Relaxed surfaces of Dy2O3 (P-3m1)

Miller indices refer to the conventional cell with roughly a = 3.7 Å, c = 5.8 Å. A slab's termination, or an adsorbate's site, needn't be the most stable one. Unless it was free, the lattice is the bulk crystal's, which may come from another functional.

A (10-11) slab (24 Dy and 36 O atoms), relaxed in r2SCAN+rVV10:
60
Lattice="3.6485 0 0 0 13.1559 0 0 0 32.081" pbc="T T F"
O 1.75 4.012 8.143
O 1.862 11.171 8.25
O 0.152 7.824 8.335
Dy 1.982 9.138 8.85
Dy 1.715 6.05 8.98
Dy 3.571 3.225 9.121
Dy 0.028 12.081 9.308
O 3.644 1.164 9.979
O 3.598 5.332 10.046
O 3.647 10.018 10.5
O 1.865 7.634 10.562
O 1.839 12.346 10.619
O 1.815 3.307 10.835
Dy 1.817 1.2 11.492
Dy 0.039 7.934 11.67
Dy 0 4.237 12.125
Dy 1.835 10.876 12.156
O 0.002 2.007 13.14
O 0.009 6.296 13.077
O 1.828 12.907 13.233
O 1.832 8.618 13.279
O 0.008 10.9 13.327
O 1.827 4.357 13.39
Dy 1.833 6.336 14.383
Dy 0.004 12.937 14.409
Dy 1.825 2.769 14.846
Dy 0.002 9.35 14.89
O 0.004 7.094 15.939
O 0.001 11.371 15.948
O 0.001 2.781 16.03
O 1.826 4.818 16.009
O 1.824 0.504 16.101
O 1.827 9.383 16.092
Dy 1.825 11.404 17.149
Dy 0.002 4.83 17.193
Dy 1.823 7.818 17.631
Dy 3.643 1.262 17.656
O 0 3.242 18.649
O 1.819 9.854 18.713
O 3.648 7.848 18.806
O 3.644 12.136 18.76
O 1.825 5.592 18.899
O 1.819 1.302 18.963
Dy 1.827 3.362 19.914
Dy 3.641 9.879 19.884
Dy 1.788 12.821 20.369
Dy 0.01 6.399 20.547
O 0.013 4.292 21.204
O 3.637 8.409 21.421
O 1.829 10.737 21.54
O 3.611 13.12 21.478
O 1.878 2.267 21.994
O 1.832 6.434 22.06
Dy 1.799 8.674 22.732
Dy 1.905 4.373 22.919
Dy 0.113 1.549 23.059
Dy 3.494 11.617 23.19
O 1.676 12.93 23.705
O 3.613 9.583 23.79
O 0.078 3.587 23.896

A (02-23) slab (18 Dy and 27 O atoms), relaxed in r2SCAN+rVV10:
45
Lattice="3.6485 0 0 -1.8243 14.9331 0 0 0 25.7703" pbc="T T F"
O 1.824 3.385 7.682
O 1.824 6.407 8.127
Dy 0 8.038 8.078
O 1.824 9.227 8.073
Dy 0 4.53 8.151
O 1.824 12.138 8.816
Dy 1.824 1.773 9.206
Dy 0 13.158 9.323
O 0 0.156 9.351
O 0 2.918 9.627
Dy 1.824 10.292 10.004
O 0 5.491 10.142
O 0 8.399 10.216
Dy 1.824 6.625 10.567
O 0 11.311 10.7
O 0 13.937 11.349
O 1.824 1.981 11.614
Dy 0 3.76 11.615
Dy 0 0.164 11.744
O 1.824 4.888 12.053
O 1.824 7.619 12.513
Dy 0 12.147 12.757
O 1.824 10.475 12.885
Dy 0 8.803 13.013
O 1.824 13.332 13.257
O 0 1.13 13.717
Dy 1.824 5.853 14.026
Dy 1.824 2.257 14.155
O 0 4.036 14.157
O 0 7.013 14.421
O 0 9.639 15.07
Dy 1.824 14.325 15.203
O 1.824 0.526 15.628
O 0 12.551 15.554
Dy 1.824 10.658 15.766
O 1.824 3.099 16.143
O 1.824 5.861 16.419
Dy 0 7.792 16.448
Dy 0 4.244 16.564
O 1.824 8.812 16.955
Dy 1.824 1.487 17.619
O 1.824 14.544 17.643
O 1.824 11.724 17.698
Dy 0 12.912 17.692
O 0 2.632 18.089

A (10-10) slab (20 Dy and 30 O atoms), relaxed in r2SCAN+rVV10:
50
Lattice="3.6485 0 0 0 11.5387 0 0 0 31.1385" pbc="T T F"
O 0 0.066 8.234
O 1.824 4.75 8.589
O 1.824 9.092 8.629
Dy 1.824 1.119 8.822
Dy 1.824 6.933 8.847
Dy 0 9.85 9.506
O 0 2.288 9.7
O 0 7.302 9.766
Dy 0 4.414 9.871
O 1.824 0.077 10.765
O 1.824 5.754 11.12
O 0 9.42 11.713
Dy 0 1.457 11.821
O 0 3.717 11.945
Dy 0 7.144 12.006
Dy 1.824 10.085 12.837
O 1.824 2.024 12.915
Dy 1.824 4.322 12.988
O 1.824 7.844 13
O 0 11.499 13.876
O 0 5.788 14.045
Dy 1.824 1.417 15.004
O 1.824 9.511 14.997
O 1.824 3.739 15.101
Dy 1.824 7.216 15.097
O 0 2.03 16.038
Dy 0 10.092 16.041
Dy 0 4.352 16.135
O 0 7.797 16.142
O 1.824 11.521 17.094
O 1.824 5.809 17.262
O 0 9.464 18.139
Dy 0 1.447 18.15
O 0 3.745 18.223
Dy 0 7.223 18.302
Dy 1.824 10.164 19.132
O 1.824 2.052 19.193
Dy 1.824 4.313 19.318
O 1.824 7.888 19.425
O 0 0.016 20.018
O 0 5.692 20.374
Dy 1.824 1.356 21.267
O 1.824 3.482 21.438
O 1.824 10.006 21.372
Dy 1.824 7.458 21.633
Dy 0 4.65 22.316
Dy 0 10.375 22.291
O 0 1.02 22.55
O 0 8.216 22.51
O 1.824 5.704 22.905

A (01-13) slab (14 Dy and 21 O atoms), relaxed in r2SCAN+rVV10:
35
Lattice="3.6485 0 0 -1.8243 11.0968 0 0 0 26.5498" pbc="T T F"
O 0 2.897 7.595
Dy 1.824 1.733 7.963
O 0 0.237 8.519
O 1.824 8.352 8.938
O 1.824 5.436 9.138
Dy 0 9.458 9.099
Dy 0 4.33 9.265
O 1.824 2.6 9.957
Dy 1.824 6.988 10.683
Dy 0 0.955 10.785
O 0 10.856 10.76
O 0 8.185 10.991
O 0 5.292 11.454
O 0 2.521 12.289
Dy 1.824 3.761 12.271
Dy 0 9.636 12.679
O 1.824 10.905 12.746
O 1.824 8.097 13.275
O 1.824 5.29 13.804
Dy 0 6.558 13.871
Dy 0 1.337 14.279
O 1.824 2.577 14.261
O 0 10.902 15.096
O 0 8.009 15.559
Dy 1.824 4.143 15.765
O 0 5.338 15.79
Dy 1.824 9.206 15.867
O 0 2.497 16.593
Dy 1.824 0.768 17.285
O 1.824 10.759 17.411
Dy 0 6.737 17.451
O 1.824 7.842 17.612
O 1.824 4.861 18.031
Dy 0 3.365 18.587
O 1.824 2.201 18.955
